Relaxed surfaces of AlP (P63mc)

Miller indices refer to the conventional cell with roughly a = 3.9 Å, c = 6.3 Å. A slab's termination, or an adsorbate's site, needn't be the most stable one. Unless it was free, the lattice is the bulk crystal's, which may come from another functional.

A (10-14) slab (32 Al and 32 P atoms), relaxed in r2SCAN+rVV10 with the first 22 atoms held:
64
Lattice="7.7212 0 0 0 14.8009 0 0 0 25.3801" pbc="T T F"
Al 0 13.491 10.78
Al 3.861 13.491 10.78
Al 1.93 5.083 11.258
Al 5.791 5.083 11.258
P 1.93 2.729 11.494
P 5.791 2.729 11.494
P 0 9.122 11.972
P 3.861 9.122 11.972
Al 1.93 10.47 12.213
Al 5.791 10.47 12.213
Al 0 2.062 12.69
Al 3.861 2.062 12.69
P 0 14.509 12.927
P 3.861 14.509 12.927
P 1.93 6.101 13.404
P 5.791 6.101 13.404
Al 0 7.449 13.645
Al 3.861 7.449 13.645
Al 1.93 13.842 14.123
Al 5.791 13.842 14.123
P 1.93 11.488 14.359
P 5.791 11.488 14.359
P 0.058 11.727 6.972
P 3.189 13.527 7.447
P 1.916 3.329 7.547
P 5.764 3.34 7.533
Al 0.887 13.745 7.576
Al 3.841 4.334 8.345
Al 7.706 4.311 8.355
Al 1.909 11.244 8.406
P 5.861 8.721 8.462
P 2.064 8.889 8.46
Al 6.29 10.957 8.536
P 3.729 0.232 9.044
P 7.703 0.407 9.147
Al 5.698 1.681 9.187
Al 1.91 1.762 9.302
Al 0.116 8.282 9.655
Al 3.923 8.279 9.701
P 0.012 5.858 10.109
P 3.862 5.854 10.117
P 5.796 12.152 10.54
P 1.922 12.168 10.626
P 3.857 3.116 14.78
P 7.719 3.108 14.788
Al 1.915 4.446 15.115
Al 5.8 4.445 15.114
Al 0.002 10.806 15.613
Al 3.859 10.844 15.618
P 3.859 8.446 15.831
Al 7.719 1.132 15.93
P 7.719 8.401 15.854
P 2.021 0.132 16.319
P 5.698 0.133 16.323
Al 1.958 7.245 16.432
Al 5.76 7.246 16.434
Al 3.859 1.667 16.664
Al 1.932 12.791 17.251
Al 5.79 12.799 17.267
Al 3.858 4.156 17.448
P 1.773 5.183 17.354
P 5.943 5.182 17.354
P 0 11.687 17.803
P 3.862 11.683 17.822

A (10-14) slab (32 Al and 32 P atoms), relaxed in r2SCAN+rVV10 with the first 24 atoms held:
64
Lattice="7.7212 0 0 0 14.8009 0 0 0 24.9026" pbc="T T F"
P 1.93 12.143 10.539
P 5.791 12.143 10.539
Al 0 13.491 10.78
Al 3.861 13.491 10.78
Al 1.93 5.083 11.258
Al 5.791 5.083 11.258
P 1.93 2.729 11.494
P 5.791 2.729 11.494
P 0 9.122 11.972
P 3.861 9.122 11.972
Al 1.93 10.47 12.213
Al 5.791 10.47 12.213
Al 0 2.062 12.69
Al 3.861 2.062 12.69
P 0 14.509 12.927
P 3.861 14.509 12.927
P 1.93 6.101 13.404
P 5.791 6.101 13.404
Al 0 7.449 13.645
Al 3.861 7.449 13.645
Al 1.93 13.842 14.123
Al 5.791 13.842 14.123
P 1.93 11.488 14.359
P 5.791 11.488 14.359
P 3.914 11.642 7.038
P 7.663 11.646 7.047
P 1.931 3.35 7.538
P 5.792 3.369 7.526
Al 0.665 13.717 7.475
Al 3.195 13.713 7.468
Al 1.93 10.969 8.146
Al 0.004 4.344 8.339
Al 3.858 4.344 8.335
Al 5.787 11.024 8.294
P 1.928 8.665 8.507
P 5.791 8.695 8.521
P 3.878 0.416 9.17
P 7.708 0.424 9.18
Al 5.789 1.779 9.249
Al 1.936 1.764 9.277
Al 3.864 8.225 9.677
Al 7.716 8.234 9.687
P 0.001 5.821 10.143
P 3.86 5.819 10.141
P 7.72 3.066 14.769
P 3.859 3.228 14.876
Al 1.831 4.471 15.137
Al 5.887 4.47 15.139
Al -0.001 0.964 15.579
Al 3.86 1.079 15.618
Al 3.861 10.724 15.612
Al 0 10.884 15.591
P 0 8.564 15.751
P 3.861 8.299 15.909
P 1.947 0.04 16.365
P 5.773 0.04 16.366
Al 1.793 7.3 16.411
Al 5.928 7.301 16.412
Al 1.951 12.613 17.103
Al 5.771 12.616 17.11
P 1.143 5.282 17.296
P 6.576 5.282 17.295
P 3.861 11.58 17.811
P 0 11.656 17.813

A (10-14) slab (32 Al and 32 P atoms), relaxed in r2SCAN+rVV10 with the first 22 atoms held:
64
Lattice="7.7212 0 0 0 14.8009 0 0 0 25.3801" pbc="T T F"
Al 0 8.104 11.021
Al 3.861 8.104 11.021
P 0 5.75 11.258
P 3.861 5.75 11.258
P 1.93 12.143 11.735
P 5.791 12.143 11.735
Al 0 13.491 11.976
Al 3.861 13.491 11.976
Al 1.93 5.083 12.453
Al 5.791 5.083 12.453
P 1.93 2.729 12.69
P 5.791 2.729 12.69
P 0 9.122 13.168
P 3.861 9.122 13.168
Al 1.93 10.47 13.408
Al 5.791 10.47 13.408
Al 0 2.062 13.886
Al 3.861 2.062 13.886
P 0 14.509 14.123
P 3.861 14.509 14.123
P 1.93 6.101 14.6
P 5.791 6.101 14.6
P 1.93 1.065 7.4
P 0.012 6.298 7.378
P 3.848 6.298 7.378
Al 1.93 7.279 8.181
Al 5.791 7.259 8.188
P 0.025 12.015 8.184
P 3.836 12.015 8.184
Al 0.443 14.278 8.454
Al 3.418 14.278 8.454
P 5.791 3.211 8.634
P 1.93 3.025 8.731
Al 3.921 4.542 8.96
Al 7.661 4.542 8.96
Al 1.93 11.342 9.417
Al 5.791 11.422 9.423
P 1.93 8.915 9.874
P 5.791 8.936 9.855
P 3.926 0.447 10.476
P 7.656 0.447 10.476
Al 5.791 1.884 10.492
Al 1.93 1.688 10.619
Al 3.874 7.41 14.797
Al 7.708 7.41 14.797
Al 5.791 13.933 15.398
Al 1.93 13.957 15.398
P 1.93 11.528 15.563
P 5.791 11.486 15.587
P 3.867 3.144 16.027
P 7.715 3.144 16.027
Al 0.023 10.345 16.064
Al 3.838 10.345 16.064
Al 1.93 4.44 16.347
Al 5.791 4.472 16.477
Al 0.004 1.094 17.109
Al 3.856 1.094 17.109
P 0.052 8.293 17.078
P 3.809 8.293 17.078
Al 1.93 6.805 17.357
Al 5.791 7.132 17.598
P 1.93 14.725 17.612
P 5.791 14.734 17.597
P 5.791 5.219 18.627
